Relaxed crystal structures

Lu2Ni3Si5 (Ibam), relaxed in r2SCAN:
{"group": "Ibam", "cell": {"a": 9.507, "b": 10.868, "c": 5.557}, "sites": [["Lu", "8j", 0.2349, 0.3684, 0], ["Ni", "4a", 0, 0, 0.25], ["Ni", "8j", 0.1146, 0.6345, 0], ["Si", "4b", 0.5, 0, 0.25], ["Si", "8g", 0, 0.2338, 0.25], ["Si", "8j", 0.1534, 0.1068, 0]]}

ThFe2Si2 (I4/mmm), relaxed in r2SCAN:
{"group": "I4/mmm", "cell": {"a": 4.056, "c": 9.988}, "sites": [["Th", "2a", 0, 0, 0], ["Fe", "4d", 0, 0.5, 0.25], ["Si", "4e", 0, 0, 0.3723]]}

Fe5Be2Si3 (R-3m), relaxed in r2SCAN:
{"group": "R-3m", "cell": {"a": 3.808, "c": 23.254}, "sites": [["Si", "3a", 0, 0, 0], ["Fe", "6c", 0, 0, 0.099], ["Si", "6c", 0, 0, 0.2024], ["Fe", "6c", 0, 0, 0.3032], ["Be", "6c", 0, 0, 0.4035], ["Fe", "3b", 0, 0, 0.5]]}

Fe8Co2Be5Si5 (I4/m), relaxed in r2SCAN:
{"group": "I4/m", "cell": {"a": 8.664, "c": 5.174}, "sites": [["Si", "2a", 0, 0, 0], ["Si", "8h", 0.1971, 0.4014, 0], ["Be", "2b", 0, 0, 0.5], ["Be", "8h", 0.6973, 0.9019, 0], ["Co", "4d", 0, 0.5, 0.25], ["Fe", "16i", 0.2005, 0.8995, 0.2506]]}

Fe8Co2Be5Si5 (I4/m), no spin, relaxed in r2SCAN:
{"group": "I4/m", "cell": {"a": 8.435, "c": 5.322}, "sites": [["Si", "2a", 0, 0, 0], ["Si", "8h", 0.2017, 0.3985, 0], ["Be", "2b", 0, 0, 0.5], ["Be", "8h", 0.7012, 0.8986, 0], ["Co", "4d", 0, 0.5, 0.25], ["Fe", "16i", 0.2009, 0.901, 0.2499]]}

Co2BeSi2 (P-3m1), relaxed in r2SCAN:
{"group": "P-3m1", "cell": {"a": 3.704, "c": 4.578}, "sites": [["Be", "1a", 0, 0, 0], ["Co", "2d", "1/3", "2/3", 0.1556], ["Si", "2d", "1/3", "2/3", 0.6525]]}

Co2Ni2Be3Si3 (P-3m1), relaxed in r2SCAN:
{"group": "P-3m1", "cell": {"a": 3.71, "c": 9.097}, "sites": [["Be", "1a", 0, 0, 0], ["Co", "2d", "1/3", "2/3", 0.0754], ["Si", "2d", "1/3", "2/3", 0.8227], ["Be", "2d", "1/3", "2/3", 0.3168], ["Ni", "2d", "1/3", "2/3", 0.5731], ["Si", "1b", 0, 0, 0.5]]}

Ta2NiSi2 (C2/m), relaxed in r2SCAN:
{"group": "C2/m", "cell": {"a": 9.474, "b": 3.684, "c": 9.065, "beta": 117.96}, "sites": [["Ta", "4i", 0.9851, 0, 0.3221], ["Ta", "4i", 0.1937, 0, 0.1031], ["Ni", "4i", 0.2908, 0, 0.6537], ["Si", "4i", 0.3535, 0, 0.4373], ["Si", "4i", 0.476, 0, 0.1151]]}

Ta2NiSi2 (Immm), relaxed in r2SCAN:
{"group": "Immm", "cell": {"a": 7.673, "b": 5.015, "c": 3.619}, "sites": [["Ni", "2a", 0, 0, 0], ["Ta", "4f", 0.2004, 0.5, 0], ["Si", "4h", 0, 0.2644, 0.5]]}

W2FeSi2 (Immm), relaxed in r2SCAN:
{"group": "Immm", "cell": {"a": 7.479, "b": 4.892, "c": 3.561}, "sites": [["Fe", "2a", 0, 0, 0], ["W", "4f", 0.1994, 0.5, 0], ["Si", "4h", 0, 0.2628, 0.5]]}

Ta2NiSi2 (P4/mbm), relaxed in r2SCAN:
{"group": "P4/mbm", "cell": {"a": 6.148, "c": 3.744}, "sites": [["Ni", "2a", 0, 0, 0], ["Si", "4g", 0.3667, 0.8667, 0], ["Ta", "4h", 0.1729, 0.6729, 0.5]]}
